Relaxed structures: Fm-3m LiI(111) on P63/mmc Li3P(10-10)

2 cells of LiI(111) on 1 of Li3P(10-10), with [1-10] along [1-210]; the film is strained by +3.0% and +0.0% in the plane and −0.7% along its normal. The learned potential PET-MAD placed the film on the substrate, for up to three pairs of terminations. DFT then relaxed up to 6 Å on each side of the interface, with the rest of the substrate held and the rest of the film rigid, and the same atoms of each slab alone.

The interface (12 I, 54 Li and 14 P atoms), relaxed in r2SCAN+rVV10:
80
Lattice="4.221 0 0 0 7.5338 0 0 0 60.48" pbc="T T F"
Li 2.117 5.649 7.604
P 0.005 5.648 8.816
Li 0.002 0.558 8.873
Li 4.218 3.203 8.873
P 2.112 1.881 9.875
Li 2.108 4.408 10.008
Li 2.113 6.889 10.012
Li 0.001 1.877 11.183
Li 0.002 5.645 11.231
Li 2.108 0.635 12.417
Li 2.11 3.132 12.415
P 2.112 5.651 12.438
P 0 1.883 13.629
Li 0 4.399 13.629
Li 0 6.902 13.629
Li 2.111 1.883 14.848
Li 2.111 5.65 14.848
Li 0 0.632 16.066
Li 0 3.135 16.066
P 0 5.65 16.066
P 2.111 1.883 17.285
Li 2.111 4.399 17.285
Li 2.111 6.902 17.285
Li 0 1.883 18.503
Li 0 5.65 18.503
Li 2.111 0.632 19.721
Li 2.111 3.135 19.721
P 2.111 5.65 19.721
P 0 1.883 20.94
Li 0 4.399 20.94
Li 0 6.902 20.94
Li 2.111 1.883 22.159
Li 2.111 5.65 22.159
Li 0 0.632 23.377
Li 0 3.135 23.377
P 0 5.65 23.377
P 2.111 1.883 24.596
Li 2.111 4.399 24.596
Li 2.111 6.902 24.596
Li 0 1.883 25.814
Li 0 5.65 25.814
Li 2.111 0.632 27.033
Li 2.111 3.135 27.033
P 2.111 5.65 27.033
P 0 1.889 28.224
Li 0 6.888 28.205
Li 0 4.4 28.299
Li 2.111 2.005 29.445
Li 2.111 5.699 29.492
Li 0.001 0.659 30.487
Li 4.221 3.162 30.847
P 0 5.711 30.776
Li 2.111 6.97 31.848
P 2.11 1.917 31.857
Li 2.11 4.452 31.875
Li 4.221 1.226 32.975
Li 2.11 2.791 34.167
I 2.109 5.46 34.886
I 4.22 1.738 35.619
Li 4.219 4.575 36.625
Li 2.109 0.692 37.362
I 4.22 6.761 38.696
I 2.11 3.119 38.803
Li 4.22 1.874 40.473
Li 2.11 5.641 40.473
I 2.11 0.618 42.184
I 4.22 4.385 42.184
Li 2.11 3.13 43.896
Li 4.22 6.897 43.896
I 4.22 1.874 45.607
I 2.11 5.641 45.607
Li 2.11 0.618 47.318
Li 4.22 4.385 47.318
I 2.114 3.12 48.943
I 0 6.933 49.054
Li 0.006 2.03 50.737
Li 2.119 5.405 50.673
I 0.004 4.424 52.362
I 2.112 0.916 52.537
Li 4.22 6.942 52.98

The strained slab of Fm-3m LiI(111) alone (12 I and 12 Li atoms), relaxed in r2SCAN+rVV10:
24
Lattice="4.221 0 0 0 7.5338 0 0 0 32" pbc="T T F"
Li 2.105 3.128 6.92
I 4.216 1.615 7.35
I 2.113 5.649 7.534
Li 2.111 0.53 9.168
Li 0.005 4.678 9.21
I 2.107 3.127 10.839
I 4.219 6.944 10.952
Li 0.001 1.921 12.574
Li 2.111 5.688 12.574
I 2.111 0.665 14.285
I 0.001 4.432 14.285
Li 2.111 3.177 15.996
Li 0.001 6.944 15.996
I 0.001 1.921 17.707
I 2.111 5.688 17.707
Li 2.111 0.665 19.418
Li 0.001 4.432 19.418
I 2.116 3.167 21.043
I 0.002 6.98 21.154
Li 0.007 2.077 22.837
Li 2.121 5.452 22.773
I 0.006 4.471 24.462
I 2.113 0.963 24.637
Li 0.001 6.989 25.08

The interface (12 I, 54 Li and 14 P atoms), relaxed in r2SCAN+rVV10:
80
Lattice="4.221 0 0 0 7.5338 0 0 0 60.48" pbc="T T F"
Li 2.117 5.649 6.691
P 0.005 5.648 7.903
Li 0.002 0.558 7.959
Li 4.218 3.203 7.96
P 2.112 1.881 8.962
Li 2.108 4.408 9.094
Li 2.113 6.889 9.098
Li 0.001 1.877 10.27
Li 0.002 5.645 10.318
Li 2.108 0.635 11.503
Li 2.11 3.132 11.502
P 2.112 5.651 11.524
P 0 1.883 12.716
Li 0 4.399 12.716
Li 0 6.902 12.716
Li 2.111 1.883 13.934
Li 2.111 5.65 13.934
Li 0 0.632 15.153
Li 0 3.135 15.153
P 0 5.65 15.153
P 2.111 1.883 16.371
Li 2.111 4.399 16.371
Li 2.111 6.902 16.371
Li 0 1.883 17.59
Li 0 5.65 17.59
Li 2.111 0.632 18.808
Li 2.111 3.135 18.808
P 2.111 5.65 18.808
P 0 1.883 20.027
Li 0 4.399 20.027
Li 0 6.902 20.027
Li 2.111 1.883 21.245
Li 2.111 5.65 21.245
Li 0 0.632 22.464
Li 0 3.135 22.464
P 0 5.65 22.464
P 2.111 1.883 23.682
Li 2.111 4.399 23.682
Li 2.111 6.902 23.682
Li 0 1.883 24.901
Li 0 5.65 24.901
Li 2.111 0.632 26.119
Li 2.111 3.135 26.119
P 2.111 5.65 26.119
P 4.219 1.884 27.334
Li 4.218 4.412 27.345
Li 4.218 6.891 27.352
Li 2.108 1.878 28.546
Li 2.105 5.65 28.572
Li 4.217 3.152 29.738
Li 4.218 0.618 29.751
P 4.214 5.651 29.826
Li 2.105 4.367 30.934
Li 2.107 6.94 30.942
P 2.111 1.886 30.99
Li 0.001 1.904 32.112
I 1.969 5.688 33.599
Li 4.076 4.693 35.052
Li 1.984 0.323 35.255
I 1.946 2.928 36.62
I 4.077 6.84 36.955
Li 4.061 1.897 38.444
Li 1.959 5.651 38.64
I 1.955 0.59 40.225
I 4.065 4.357 40.225
Li 1.955 3.101 41.936
Li 4.065 6.868 41.936
I 4.065 1.846 43.647
I 1.955 5.613 43.647
Li 1.955 0.59 45.358
Li 4.065 4.357 45.358
I 1.955 3.101 47.069
I 4.065 6.868 47.069
Li 4.063 1.974 48.735
Li 1.948 5.525 48.868
I 1.96 0.612 50.28
I 4.056 4.417 50.646
Li 4.073 7.047 51.797
Li 1.978 2.283 52.563
I 4.085 1.241 53.881

The strained slab of Fm-3m LiI(111) alone (12 I and 12 Li atoms), relaxed in r2SCAN+rVV10:
24
Lattice="4.221 0 0 0 7.5338 0 0 0 33.6" pbc="T T F"
I 1.964 6.253 6.563
Li 4.078 5.211 7.871
Li 1.939 0.452 8.646
I 1.922 3.062 9.777
I 4.048 6.878 10.165
Li 4.041 2.028 11.514
Li 1.936 5.673 11.809
I 1.934 0.627 13.381
I 4.045 4.394 13.381
Li 1.934 3.139 15.092
Li 4.045 6.905 15.092
I 4.045 1.883 16.803
I 1.934 5.65 16.803
Li 1.934 0.627 18.514
Li 4.045 4.394 18.514
I 1.934 3.139 20.225
I 4.045 6.905 20.225
Li 4.043 2.011 21.891
Li 1.927 5.563 22.024
I 1.939 0.649 23.436
I 4.036 4.454 23.802
Li 4.053 7.084 24.952
Li 1.957 2.32 25.718
I 4.064 1.278 27.037
